Relaxed point defects in La2TiTe4Se (Pnma)

Each is one defect in a periodic cell, named by the atoms that it adds and removes. Nearby atoms may have rearranged, and its site needn't be the most stable one. Unless it was free, the lattice is the bulk crystal's, which may come from another functional.

Te in place of one La atom (La15Se8Te33Ti8, charge -3), relaxed in r2SCAN+rVV10:
64
Lattice="0 8.9309 -8.0739 0 8.9309 8.0739 12.5175 0 0" pbc="T T T"
La 2.023 8.971 -7.493
Te 5.448 9.279 -6.608
Te 11.761 9.296 -5.44
Te 2.614 6.687 -5.203
Te 2.38 11.267 -5.112
Ti 12.397 6.662 -4.739
Se 6.182 6.67 -4.623
La 8.244 8.909 -4.534
La 4.28 4.362 -3.55
Se 6.348 11.174 -3.484
La 4.254 13.423 -3.502
La 4.272 8.972 -3.439
Ti 0.108 11.298 -3.271
Te 10.138 6.72 -2.954
Te 9.903 11.105 -2.809
Te 0.88 8.663 -2.72
Te 0.731 4.887 -2.56
Te 0.84 13.87 -2.58
Te 7.129 4.778 -1.468
Te 7.038 8.575 -1.473
Te 7.072 13.759 -1.457
Te 3.658 2.259 -1.159
Te 4.142 6.53 -1.238
Te 3.657 11.24 -1.177
Te 3.87 15.66 -1.034
Ti 6.372 2.221 -0.699
Ti 6.318 11.145 -0.71
Se 0.057 11.384 -0.598
La 10.464 13.427 -0.579
Se 0.111 2.29 -0.522
La 10.42 4.392 -0.509
La 10.91 8.961 -0.415
Te 1.662 8.394 -0.066
La 2.025 4.75 0.452
La 2.017 13.393 0.545
Se 12.441 15.645 0.579
Ti 6.156 6.687 0.667
Ti 6.172 15.618 0.692
Se 12.061 6.426 0.83
Te 8.689 11.16 1.004
Te 8.638 2.167 1.08
Te 8.834 6.713 1.147
Te 8.888 15.686 1.186
Te 5.507 9.269 1.437
Te 5.507 13.016 1.432
Te 5.508 4.092 1.452
Te 11.705 13.028 2.575
Te 11.61 4.051 2.734
Te 11.597 9.278 2.69
Te 2.587 6.778 2.805
Te 2.355 11.149 2.959
Ti 12.418 6.674 3.388
La 8.263 8.927 3.43
La 8.272 4.485 3.5
Se 6.154 6.695 3.472
La 8.294 13.4 3.46
La 4.236 8.966 4.536
Se 6.374 11.136 4.58
Ti 0.15 11.187 4.732
Te 10.107 6.733 5.114
Te 9.914 11.155 5.216
Te 0.834 8.611 5.532
Te 7.044 8.567 6.615
La 10.561 8.968 7.523

La in place of one Se atom (La17Se7Te32Ti8, charge +1), relaxed in r2SCAN+rVV10:
64
Lattice="0 8.9309 -8.0739 0 8.9309 8.0739 12.5175 0 0" pbc="T T T"
La 1.932 8.931 -7.495
Te 5.555 9.294 -6.443
Te 11.751 9.261 -5.54
Te 2.568 6.538 -5.3
Te 2.5 11.163 -5.023
Ti 12.406 6.641 -4.774
La 8.484 8.618 -4.724
Se 6.178 6.618 -4.549
La 6.172 11.163 -3.843
La 4.248 4.383 -3.444
La 4.032 8.572 -3.432
Ti 0.072 11.165 -3.449
La 4.031 13.755 -3.43
Te 10.161 6.575 -2.998
Te 9.78 11.162 -2.979
Te 0.803 4.794 -2.594
Te 0.766 8.547 -2.642
Te 0.763 13.784 -2.641
Te 7.011 8.844 -1.736
Te 7.011 13.483 -1.737
Te 7.028 4.827 -1.393
Te 3.81 11.163 -1.445
Te 3.683 2.232 -1.06
Te 3.839 6.577 -0.952
Te 3.838 15.75 -0.95
La 10.538 8.972 -0.663
Se 0.108 11.163 -0.689
La 10.538 13.353 -0.664
Se 0.079 2.233 -0.56
Ti 6.4 2.232 -0.609
La 10.499 4.439 -0.555
Ti 6.392 11.164 -0.354
Se 12.396 6.728 0.516
La 2.005 8.966 0.453
La 2.004 13.361 0.452
Se 12.396 15.6 0.515
La 1.932 4.464 0.579
Ti 6.094 6.686 0.77
Ti 6.095 15.64 0.77
Te 8.817 6.868 1.023
Te 8.817 15.455 1.024
Te 8.78 11.161 1.058
Te 8.638 2.233 1.154
Te 5.385 9.28 1.488
Te 5.386 13.047 1.488
Te 5.551 4.101 1.631
Te 11.751 4.136 2.534
Te 11.727 9.317 2.525
Te 11.726 13.014 2.525
Te 2.567 6.856 2.774
Te 2.392 11.167 2.954
Ti 12.404 6.757 3.299
La 8.483 4.776 3.351
Se 6.177 6.778 3.525
La 8.234 8.977 3.467
La 8.232 13.347 3.467
La 4.246 9.013 4.629
Se 6.361 11.162 4.635
Ti 0.111 11.165 4.688
Te 10.16 6.819 5.078
Te 9.908 11.162 5.212
Te 0.806 8.605 5.476
Te 7.026 8.568 6.681
La 10.499 8.957 7.52

La in place of one Se atom (La17Se7Te32Ti8, charge +3, atomic moments summing to 1.3 μB), loosely relaxed in r2SCAN+rVV10:
64
Lattice="0 8.9309 -8.0739 0 8.9309 8.0739 12.5175 0 0" pbc="T T T"
La 1.916 8.924 -7.517
Te 5.554 9.312 -6.43
Te 11.746 9.26 -5.545
Te 2.567 6.534 -5.299
Te 2.484 11.162 -5.058
Ti 12.399 6.635 -4.776
La 8.527 8.626 -4.726
Se 6.182 6.645 -4.547
La 6.245 11.163 -3.758
Ti 0.071 11.165 -3.452
La 3.967 13.746 -3.451
La 4.251 4.373 -3.441
La 3.971 8.582 -3.448
Te 10.163 6.578 -3.004
Te 9.8 11.164 -2.989
Te 0.807 4.799 -2.601
Te 0.754 8.544 -2.643
Te 0.751 13.788 -2.642
Te 6.987 8.802 -1.738
Te 6.985 13.525 -1.738
Te 7.002 4.833 -1.387
Te 3.826 11.166 -1.435
Te 3.687 2.232 -1.044
Te 3.853 6.597 -0.951
Te 3.855 15.729 -0.951
La 10.549 8.964 -0.659
Se 0.106 11.165 -0.705
La 10.548 13.364 -0.659
Se 0.075 2.233 -0.569
Ti 6.395 2.23 -0.608
La 10.501 4.439 -0.571
Ti 6.407 11.163 -0.308
Se 12.396 6.731 0.511
La 2 8.974 0.455
La 2.002 13.355 0.454
Se 12.397 15.597 0.512
La 1.916 4.47 0.557
Ti 6.083 6.658 0.798
Ti 6.082 15.667 0.801
Te 8.8 6.864 1.009
Te 8.8 15.459 1.01
Te 8.649 2.232 1.148
Te 8.79 11.162 1.061
Te 5.406 9.258 1.485
Te 5.408 13.066 1.49
Te 5.551 4.082 1.642
Te 11.746 4.139 2.526
Te 11.74 9.325 2.52
Te 11.743 13.006 2.519
Te 2.564 6.865 2.772
Te 2.391 11.165 2.955
La 8.523 4.769 3.347
Ti 12.397 6.765 3.297
Se 6.181 6.751 3.524
La 8.239 8.98 3.469
La 8.239 13.345 3.47
La 4.249 9.021 4.631
Ti 0.114 11.164 4.688
Se 6.377 11.162 4.65
Te 10.159 6.817 5.07
Te 9.908 11.162 5.213
Te 0.806 8.598 5.471
Te 6.996 8.558 6.688
La 10.501 8.957 7.503

La in place of one Se atom (La17Se7Te32Ti8, charge +5), relaxed in r2SCAN+rVV10:
64
Lattice="0 8.9309 -8.0739 0 8.9309 8.0739 12.5175 0 0" pbc="T T T"
La 1.913 8.917 -7.506
Te 5.609 9.35 -6.381
Te 11.782 9.262 -5.538
Te 2.562 6.483 -5.296
Te 2.532 11.16 -4.988
Ti 12.389 6.626 -4.76
La 8.577 8.673 -4.75
Se 6.202 6.648 -4.525
La 5.987 11.162 -3.646
La 3.907 8.488 -3.461
La 3.904 13.833 -3.461
La 4.253 4.363 -3.383
Ti 0.081 11.162 -3.431
Te 10.146 6.589 -3.005
Te 9.817 11.16 -2.963
Te 0.821 4.802 -2.592
Te 0.759 8.532 -2.631
Te 0.758 13.792 -2.629
Te 6.995 8.938 -1.798
Te 6.99 13.387 -1.798
Te 7.005 4.84 -1.361
Te 3.837 11.16 -1.366
Te 3.706 2.229 -0.994
Te 3.881 6.617 -0.9
Te 3.881 15.705 -0.899
La 10.58 8.94 -0.656
Se 0.108 11.162 -0.698
La 10.58 13.381 -0.657
Se 0.103 2.229 -0.571
Ti 6.42 2.23 -0.596
La 10.525 4.434 -0.576
Ti 6.401 11.162 -0.086
Se 12.398 6.725 0.529
La 1.965 8.988 0.471
La 1.966 13.334 0.473
Se 12.4 15.596 0.529
La 1.911 4.472 0.567
Ti 6.098 6.59 0.852
Ti 6.096 15.731 0.854
Te 8.804 6.859 1.013
Te 8.834 11.161 1.049
Te 8.802 15.458 1.013
Te 8.686 2.229 1.114
Te 5.397 9.229 1.507
Te 5.397 13.092 1.509
Te 5.61 4.041 1.692
Te 11.78 4.13 2.537
Te 11.728 9.325 2.538
Te 11.73 12.998 2.537
Te 2.561 6.907 2.774
Te 2.425 11.16 2.978
La 8.577 4.716 3.324
Ti 12.388 6.767 3.314
Se 6.201 6.743 3.548
La 8.267 8.975 3.477
La 8.268 13.346 3.478
Se 6.392 11.16 4.645
La 4.252 9.027 4.689
Ti 0.139 11.161 4.698
Te 10.144 6.8 5.069
Te 9.929 11.157 5.208
Te 0.824 8.588 5.479
Te 7.001 8.552 6.714
La 10.525 8.953 7.499

La in place of one Se atom (La17Se7Te32Ti8, charge +2, atomic moments summing to 0.5 μB), loosely relaxed in r2SCAN+rVV10:
64
Lattice="0 8.9309 -8.0739 0 8.9309 8.0739 12.5175 0 0" pbc="T T T"
La 1.941 8.937 -7.501
Te 5.517 9.329 -6.411
Te 11.754 9.262 -5.543
Te 2.565 6.533 -5.298
Te 2.471 11.179 -5.008
Ti 12.4 6.638 -4.781
La 8.484 8.607 -4.782
Se 6.184 6.616 -4.538
La 6.272 11.166 -3.796
La 3.999 8.569 -3.47
La 4.259 4.382 -3.449
Ti 0.058 11.164 -3.446
La 3.987 13.763 -3.437
Te 10.143 6.589 -3.021
Te 9.766 11.156 -2.98
Te 0.807 4.804 -2.605
Te 0.759 8.547 -2.645
Te 0.758 13.774 -2.641
Te 6.993 8.842 -1.757
Te 6.995 13.485 -1.763
Te 3.817 11.156 -1.453
Te 7.021 4.821 -1.384
Te 3.681 2.242 -1.055
Te 3.819 15.737 -0.953
Te 3.846 6.603 -0.946
La 10.55 8.963 -0.661
Se 0.114 11.159 -0.689
Se 0.084 2.237 -0.571
Ti 6.396 2.221 -0.609
La 10.504 4.442 -0.576
La 10.564 13.362 -0.648
Ti 6.374 11.165 -0.303
Se 12.387 6.731 0.522
La 1.992 8.967 0.459
La 2.007 13.361 0.462
Se 12.418 15.604 0.515
La 1.919 4.47 0.568
Ti 6.09 6.658 0.785
Ti 6.106 15.648 0.79
Te 8.81 6.868 1.013
Te 8.802 11.156 1.048
Te 8.861 15.452 1.029
Te 8.645 2.242 1.143
Te 5.381 9.241 1.497
Te 5.376 13.035 1.515
Te 5.54 4.093 1.626
Te 11.744 4.147 2.532
Te 11.716 9.321 2.526
Te 11.727 13.009 2.525
Te 2.566 6.861 2.779
Te 2.399 11.158 2.963
La 8.515 4.776 3.341
Ti 12.398 6.767 3.307
Se 6.183 6.758 3.513
La 8.236 8.988 3.475
La 8.232 13.335 3.452
La 4.257 9.011 4.646
Se 6.371 11.164 4.649
Ti 0.108 11.171 4.683
Te 10.151 6.815 5.071
Te 9.907 11.163 5.209
Te 0.804 8.613 5.467
Te 7.04 8.573 6.686
La 10.512 8.953 7.515

La in place of one Se atom (La17Se7Te32Ti8, charge +4, atomic moments summing to 0.8 μB), loosely relaxed in r2SCAN+rVV10:
64
Lattice="0 8.9309 -8.0739 0 8.9309 8.0739 12.5175 0 0" pbc="T T T"
La 1.91 8.924 -7.526
Te 5.601 9.353 -6.396
Te 11.767 9.267 -5.552
Te 2.553 6.506 -5.303
Te 2.52 11.163 -5.029
Ti 12.383 6.633 -4.774
La 8.558 8.665 -4.761
Se 6.191 6.663 -4.544
La 6.054 11.164 -3.616
La 3.914 8.506 -3.474
La 3.91 13.821 -3.474
La 4.259 4.357 -3.435
Ti 0.079 11.165 -3.446
Te 10.143 6.599 -3.018
Te 9.814 11.162 -2.987
Te 0.814 4.803 -2.607
Te 0.752 8.537 -2.641
Te 0.749 13.794 -2.64
Te 6.972 8.84 -1.791
Te 6.964 13.49 -1.788
Te 6.993 4.839 -1.383
Te 3.81 11.163 -1.4
Te 3.701 2.232 -1.023
Te 3.864 6.6 -0.943
Te 3.863 15.728 -0.943
La 10.56 8.96 -0.65
Se 0.109 11.165 -0.705
Se 0.087 2.233 -0.58
Ti 6.414 2.232 -0.614
La 10.512 4.442 -0.595
La 10.559 13.366 -0.649
Ti 6.421 11.163 -0.277
La 1.909 4.471 0.546
Se 12.397 6.728 0.511
La 1.987 8.979 0.457
La 1.988 13.35 0.457
Se 12.397 15.6 0.511
Ti 6.076 6.629 0.824
Ti 6.074 15.697 0.825
Te 8.789 6.857 1.002
Te 8.787 15.467 0.998
Te 8.684 2.233 1.103
Te 8.805 11.16 1.055
Te 5.415 9.241 1.486
Te 5.416 13.086 1.486
Te 5.6 4.042 1.678
Te 11.765 4.13 2.52
Te 11.742 9.324 2.521
Te 11.744 13.006 2.519
Te 2.552 6.889 2.765
Te 2.396 11.164 2.951
La 8.556 4.729 3.318
Ti 12.381 6.766 3.3
Se 6.19 6.733 3.529
La 8.246 8.979 3.467
La 8.245 13.346 3.465
La 4.257 9.037 4.638
Se 6.39 11.162 4.646
Ti 0.122 11.165 4.685
Te 10.14 6.794 5.058
Te 9.916 11.162 5.198
Te 0.816 8.595 5.465
Te 6.99 8.555 6.693
La 10.511 8.954 7.479

La in place of one Te atom (La17Se8Te31Ti8, charge +1), relaxed in r2SCAN+rVV10:
64
Lattice="0 8.9309 -8.0739 0 8.9309 8.0739 12.5175 0 0" pbc="T T T"
La 1.788 8.847 -7.57
La 5.487 10.053 -6.554
Te 11.726 9.266 -5.484
Te 2.64 6.765 -5.21
Se 6.068 7.39 -5.082
Te 2.504 11.075 -5.131
Ti 12.449 6.646 -4.716
La 8.579 8.877 -4.481
Se 6.31 11.072 -3.741
La 4.136 4.404 -3.451
Ti 0.131 11.134 -3.352
La 4.248 13.381 -3.449
La 4.133 8.905 -3.26
Te 10.186 6.619 -2.944
Te 9.931 11.215 -2.825
Te 0.835 4.787 -2.569
Te 0.819 13.716 -2.577
Te 0.78 8.547 -2.54
Te 6.987 5.116 -1.676
Te 7.031 13.676 -1.501
Te 7.03 8.641 -1.447
Te 3.785 2.153 -1.06
Te 3.648 11.201 -1.107
Ti 6.617 2.507 -1.044
Te 3.817 6.669 -0.99
Te 3.775 15.616 -1.008
Se 0.062 2.225 -0.554
Ti 6.343 11.178 -0.581
La 10.526 4.429 -0.518
La 10.534 8.937 -0.515
Se 0.108 11.144 -0.543
La 10.532 13.358 -0.518
Ti 6.176 15.506 0.513
La 1.991 4.436 0.584
Se 12.416 6.665 0.59
La 1.971 8.904 0.596
La 1.987 13.403 0.617
Se 12.38 15.547 0.594
Ti 6.164 6.824 0.659
Te 8.585 2.203 1.051
Te 8.66 11.148 1.068
Te 8.857 6.684 1.161
Te 8.881 15.575 1.155
Te 5.5 4.249 1.381
Te 5.441 9.319 1.487
Te 5.432 13.092 1.569
Te 11.735 4.064 2.593
Te 11.664 9.264 2.603
Te 11.682 12.99 2.632
Te 2.589 6.675 2.894
Te 2.353 11.111 3.053
Ti 12.374 6.665 3.371
La 8.235 4.481 3.466
Se 6.178 6.74 3.549
La 8.263 8.928 3.483
La 8.279 13.411 3.453
Se 6.324 11.174 4.438
La 4.245 8.908 4.632
Ti 0.057 11.14 4.75
Te 10.073 6.674 5.101
Te 9.817 11.159 5.263
Te 0.726 8.543 5.509
Te 6.865 8.672 6.868
La 10.498 8.895 7.522

La in place of one Te atom (La17Se8Te31Ti8, charge +3, atomic moments summing to 1.6 μB), loosely relaxed in r2SCAN+rVV10:
64
Lattice="0 8.9309 -8.0739 0 8.9309 8.0739 12.5175 0 0" pbc="T T T"
La 1.704 8.852 -7.594
La 5.48 10.033 -6.602
Te 11.717 9.263 -5.461
Te 2.607 6.775 -5.181
Se 6.006 7.492 -5.135
Te 2.527 11.033 -5.132
Ti 12.422 6.645 -4.689
La 8.567 8.882 -4.443
Se 6.287 11.053 -3.776
La 4.14 4.402 -3.461
La 4.258 13.401 -3.449
Ti 0.129 11.131 -3.339
La 4.128 8.889 -3.176
Te 10.174 6.616 -2.933
Te 9.937 11.216 -2.822
Te 0.841 13.711 -2.58
Te 0.824 4.77 -2.549
Te 0.778 8.547 -2.535
Te 6.989 5.145 -1.701
Te 7.071 13.656 -1.534
Te 7.032 8.654 -1.435
Te 3.758 2.148 -1.066
Ti 6.621 2.546 -1.051
Te 3.662 11.229 -1.089
Te 3.812 6.655 -0.976
Te 3.796 15.711 -0.948
Se 0.035 2.207 -0.552
Ti 6.36 11.186 -0.58
La 10.528 4.435 -0.512
La 10.548 8.936 -0.508
Se 0.109 11.152 -0.537
La 10.52 13.36 -0.524
Ti 6.237 15.468 0.502
La 1.982 4.44 0.6
Se 12.422 6.663 0.599
La 1.963 8.91 0.614
La 1.983 13.403 0.622
Se 12.356 15.557 0.597
Ti 6.169 6.826 0.66
Te 8.575 2.195 1.065
Te 8.662 11.138 1.075
Te 8.86 6.685 1.151
Te 8.906 15.574 1.206
Te 5.535 4.24 1.355
Te 5.439 9.317 1.481
Te 5.437 13.096 1.569
Te 11.745 4.05 2.597
Te 11.671 9.261 2.612
Te 11.714 12.99 2.625
Te 2.598 6.673 2.898
Te 2.357 11.112 3.062
Ti 12.382 6.658 3.37
La 8.245 4.482 3.459
Se 6.16 6.721 3.513
La 8.256 8.906 3.49
La 8.295 13.378 3.452
Se 6.31 11.185 4.437
La 4.252 8.907 4.62
Ti 0.063 11.121 4.751
Te 10.083 6.661 5.089
Te 9.83 11.17 5.244
Te 0.716 8.528 5.494
Te 6.95 8.667 6.766
La 10.421 8.884 7.501

La in place of one Te atom (La17Se8Te31Ti8, charge +5), loosely relaxed in r2SCAN+rVV10:
64
Lattice="0 8.9309 -8.0739 0 8.9309 8.0739 12.5175 0 0" pbc="T T T"
La 1.711 8.848 -7.571
La 5.425 10.213 -6.484
Te 11.716 9.264 -5.447
Se 5.961 7.571 -5.282
Te 2.599 6.748 -5.176
Te 2.516 11.051 -5.116
Ti 12.417 6.641 -4.678
La 8.573 8.878 -4.468
Se 6.288 11.079 -3.731
La 4.087 4.387 -3.447
La 4.231 13.408 -3.404
Ti 0.119 11.131 -3.319
La 4.092 8.885 -3.167
Te 10.15 6.605 -2.931
Te 9.924 11.204 -2.822
Te 0.847 13.716 -2.567
Te 0.809 4.762 -2.55
Te 0.77 8.534 -2.526
Te 6.95 5.169 -1.772
Te 7.021 8.653 -1.458
Te 7.077 13.653 -1.503
Ti 6.718 2.602 -1.182
Te 3.822 2.156 -1.063
Te 3.658 11.226 -1.067
Te 3.817 6.645 -0.977
Te 3.835 15.714 -0.91
Se 0.062 2.193 -0.555
Ti 6.363 11.169 -0.567
La 10.581 4.435 -0.504
La 10.553 8.926 -0.513
Se 0.106 11.141 -0.532
La 10.534 13.347 -0.528
Ti 6.238 15.41 0.496
La 1.967 4.44 0.588
Se 12.422 6.663 0.612
Ti 6.174 6.88 0.648
La 1.949 8.901 0.63
La 1.945 13.394 0.629
Se 12.348 15.561 0.609
Te 8.567 2.206 1.015
Te 8.855 6.678 1.124
Te 8.665 11.118 1.062
Te 8.887 15.566 1.187
Te 5.624 4.289 1.283
Te 5.442 9.33 1.501
Te 5.464 13.092 1.579
Te 11.741 4.041 2.612
Te 11.662 9.257 2.626
Te 11.703 12.978 2.633
Te 2.601 6.644 2.901
Te 2.35 11.106 3.064
La 8.279 4.48 3.446
Ti 12.375 6.653 3.383
La 8.358 13.329 3.424
Se 6.149 6.691 3.521
La 8.274 8.877 3.478
Se 6.309 11.179 4.392
La 4.225 8.888 4.614
Ti 0.063 11.11 4.755
Te 10.079 6.656 5.1
Te 9.802 11.151 5.272
Te 0.743 8.516 5.498
Te 6.905 8.685 6.836
La 10.443 8.876 7.505

La in place of one Te atom (La17Se8Te31Ti8, charge +2, atomic moments summing to 0.8 μB), loosely relaxed in r2SCAN+rVV10:
64
Lattice="0 8.9309 -8.0739 0 8.9309 8.0739 12.5175 0 0" pbc="T T T"
La 1.705 8.844 -7.52
La 5.489 9.993 -6.597
Te 11.676 9.303 -5.485
Te 2.681 6.782 -5.216
Se 6.06 7.461 -5.106
Te 2.527 11.07 -5.124
Ti 12.458 6.662 -4.702
La 8.602 8.884 -4.445
Se 6.296 11.047 -3.785
La 4.135 4.404 -3.468
La 4.256 13.392 -3.459
Ti 0.105 11.135 -3.351
La 4.124 8.895 -3.214
Te 10.163 6.615 -2.932
Te 9.922 11.229 -2.808
Te 0.855 4.769 -2.552
Te 0.843 13.707 -2.588
Te 0.791 8.568 -2.539
Te 6.974 5.139 -1.702
Te 7.061 13.637 -1.538
Te 7.029 8.654 -1.431
Te 3.752 2.144 -1.051
Ti 6.607 2.544 -1.055
Te 3.656 11.237 -1.084
Te 3.809 6.661 -0.979
Te 3.792 15.686 -0.96
Se 0.036 2.206 -0.562
Ti 6.351 11.176 -0.566
La 10.537 4.437 -0.529
La 10.549 8.93 -0.518
Se 0.105 11.154 -0.545
La 10.537 13.356 -0.505
Ti 6.234 15.457 0.512
La 1.964 4.431 0.583
Se 12.418 6.668 0.596
La 1.95 8.918 0.605
La 1.961 13.417 0.645
Se 12.353 15.557 0.579
Ti 6.165 6.826 0.657
Te 8.568 2.187 1.041
Te 8.658 11.129 1.07
Te 8.856 6.686 1.153
Te 8.908 15.574 1.19
Te 5.515 4.238 1.359
Te 5.433 9.312 1.487
Te 5.437 13.079 1.575
Te 11.728 4.071 2.6
Te 11.663 9.258 2.615
Te 11.702 12.978 2.615
Te 2.599 6.673 2.889
Te 2.358 11.11 3.06
Ti 12.385 6.666 3.373
La 8.303 13.381 3.45
La 8.241 4.475 3.452
Se 6.155 6.723 3.519
La 8.251 8.908 3.504
Se 6.31 11.179 4.444
La 4.242 8.906 4.634
Ti 0.063 11.139 4.749
Te 10.081 6.655 5.091
Te 9.822 11.161 5.256
Te 0.733 8.542 5.504
Te 6.956 8.679 6.805
La 10.448 8.892 7.509

La in place of one Te atom (La17Se8Te31Ti8, charge +4, atomic moments summing to 0.8 μB), loosely relaxed in r2SCAN+rVV10:
64
Lattice="0 8.9309 -8.0739 0 8.9309 8.0739 12.5175 0 0" pbc="T T T"
La 1.712 8.854 -7.574
La 5.478 10.173 -6.581
Te 11.716 9.261 -5.454
Se 5.962 7.539 -5.262
Te 2.599 6.75 -5.176
Te 2.527 11.046 -5.128
Ti 12.419 6.639 -4.683
La 8.569 8.878 -4.464
Se 6.296 11.069 -3.754
La 4.116 4.391 -3.437
La 4.249 13.408 -3.442
Ti 0.129 11.131 -3.333
La 4.109 8.893 -3.187
Te 10.167 6.615 -2.935
Te 9.934 11.208 -2.831
Te 0.846 13.715 -2.575
Te 0.81 4.763 -2.546
Te 0.773 8.542 -2.531
Te 6.962 5.155 -1.73
Te 7.025 8.647 -1.457
Te 7.077 13.639 -1.505
Te 3.768 2.151 -1.069
Ti 6.645 2.554 -1.102
Te 3.658 11.235 -1.085
Te 3.807 6.663 -0.981
Te 3.832 15.709 -0.913
Ti 6.357 11.156 -0.576
Se 0.049 2.2 -0.55
La 10.55 4.435 -0.508
La 10.55 8.932 -0.513
Se 0.108 11.145 -0.537
La 10.535 13.348 -0.532
Ti 6.259 15.407 0.493
La 1.981 4.445 0.596
Se 12.422 6.664 0.605
Ti 6.17 6.856 0.643
La 1.959 8.908 0.618
La 1.954 13.398 0.624
Se 12.349 15.56 0.602
Te 8.58 2.206 1.048
Te 8.855 6.686 1.129
Te 8.661 11.133 1.065
Te 8.9 15.556 1.195
Te 5.556 4.297 1.339
Te 5.435 9.322 1.484
Te 5.457 13.089 1.577
Te 11.748 4.048 2.604
Te 11.668 9.259 2.62
Te 11.7 12.98 2.631
Te 2.599 6.671 2.9
Te 2.355 11.111 3.062
La 8.262 4.489 3.444
Ti 12.382 6.655 3.378
Se 6.165 6.729 3.543
La 8.271 8.894 3.476
La 8.335 13.342 3.461
Se 6.314 11.169 4.412
La 4.239 8.906 4.621
Ti 0.062 11.109 4.757
Te 10.082 6.659 5.098
Te 9.814 11.15 5.269
Te 0.728 8.518 5.503
Te 6.913 8.648 6.842
La 10.433 8.885 7.513

La in place of one Ti atom (La17Se8Te32Ti7, charge -1), loosely relaxed in r2SCAN+rVV10:
64
Lattice="0 8.9309 -8.0739 0 8.9309 8.0739 12.5175 0 0" pbc="T T T"
La 1.977 8.901 -7.544
Te 5.553 9.263 -6.626
Te 11.604 9.186 -5.568
Te 2.67 11.161 -5.324
Te 2.612 6.678 -5.237
Ti 12.407 6.654 -4.733
Se 6.169 6.676 -4.606
La 8.272 8.925 -4.589
La 4.255 4.432 -3.487
La 4.27 8.9 -3.502
Se 6.296 11.162 -3.477
La 4.269 13.425 -3.505
La 0.302 11.163 -3.35
Te 10.122 6.712 -2.984
Te 9.757 11.163 -2.761
Te 0.808 4.773 -2.588
Te 0.913 8.298 -2.509
Te 0.915 14.029 -2.507
Te 7.061 4.829 -1.463
Te 7.021 8.562 -1.453
Te 7.016 13.762 -1.454
Te 3.661 2.232 -1.167
Te 3.581 11.164 -1.244
Te 3.903 6.661 -1.036
Te 3.903 15.663 -1.037
Ti 6.373 2.232 -0.7
Ti 6.326 11.162 -0.715
La 10.504 4.474 -0.568
Se 0.069 2.231 -0.542
La 10.514 8.964 -0.526
La 10.513 13.36 -0.525
Se 0.062 11.163 -0.305
La 1.976 4.491 0.529
La 2.01 8.919 0.532
La 2.01 13.407 0.533
Se 12.441 6.753 0.565
Se 12.44 15.571 0.565
Ti 6.167 6.712 0.688
Ti 6.165 15.614 0.688
Te 8.661 2.231 1.036
Te 8.607 11.161 1.068
Te 8.865 6.721 1.167
Te 8.863 15.604 1.167
Te 5.557 4.131 1.45
Te 5.432 9.303 1.438
Te 5.428 13.022 1.436
Te 11.603 4.207 2.506
Te 11.66 9.283 2.622
Te 11.659 13.04 2.622
Te 2.609 6.715 2.834
Te 2.376 11.164 2.998
Ti 12.405 6.738 3.343
La 8.272 4.468 3.486
Se 6.171 6.719 3.468
La 8.259 8.915 3.482
La 8.258 13.41 3.481
La 4.254 8.961 4.586
Se 6.351 11.162 4.594
Ti 0.081 11.161 4.742
Te 10.118 6.681 5.091
Te 9.88 11.163 5.228
Te 0.812 8.619 5.488
Te 7.056 8.564 6.611
La 10.504 8.918 7.506

Ti in place of one Se atom (La16Se7Te32Ti9, charge +2, atomic moments summing to 3 μB), relaxed in r2SCAN+rVV10:
64
Lattice="0 8.9309 -8.0739 0 8.9309 8.0739 12.5175 0 0" pbc="T T T"
La 1.919 8.907 -7.513
Te 5.672 9.482 -6.28
Te 11.779 9.255 -5.544
Te 2.609 6.638 -5.23
Te 2.39 11.161 -5.058
La 8.549 8.742 -4.8
Ti 12.412 6.65 -4.735
Se 6.195 6.697 -4.479
Ti 6.444 11.161 -3.849
La 4.273 4.422 -3.41
La 4.034 8.81 -3.413
Ti 0.089 11.16 -3.399
La 4.034 13.513 -3.413
Te 10.127 6.635 -3.015
Te 9.865 11.162 -2.968
Te 0.819 4.814 -2.587
Te 0.775 8.546 -2.601
Te 0.775 13.774 -2.599
Te 6.956 9.059 -1.969
Te 6.954 13.262 -1.967
Te 6.969 4.847 -1.338
Te 3.612 11.161 -1.214
Te 3.708 2.227 -1.012
Te 3.885 6.638 -0.916
Te 3.881 15.685 -0.915
Se 0.095 2.23 -0.585
Ti 6.423 2.23 -0.583
La 10.532 4.462 -0.605
La 10.562 8.983 -0.623
Se 0.099 11.16 -0.626
La 10.564 13.339 -0.622
Ti 6.225 11.16 -0.442
Se 12.381 6.731 0.55
La 1.92 4.483 0.559
La 1.986 8.936 0.567
La 1.987 13.384 0.568
Se 12.383 15.591 0.55
Ti 6.035 6.534 0.939
Ti 6.034 15.787 0.939
Te 8.775 2.23 1
Te 8.752 6.872 0.986
Te 8.69 11.161 1.01
Te 8.751 15.448 0.987
Te 5.455 9.204 1.494
Te 5.457 13.116 1.495
Te 5.674 3.908 1.793
Te 11.779 4.137 2.53
Te 11.734 9.312 2.559
Te 11.734 13.012 2.561
Te 2.605 6.753 2.843
Te 2.435 11.161 3.017
La 8.549 4.649 3.274
Ti 12.41 6.742 3.339
La 8.233 8.961 3.46
La 8.234 13.36 3.462
Se 6.195 6.693 3.594
La 4.273 8.967 4.662
Ti 0.13 11.161 4.709
Se 6.383 11.16 4.668
Te 10.124 6.757 5.061
Te 9.919 11.158 5.179
Te 0.823 8.577 5.486
Te 6.969 8.544 6.736
La 10.533 8.929 7.47
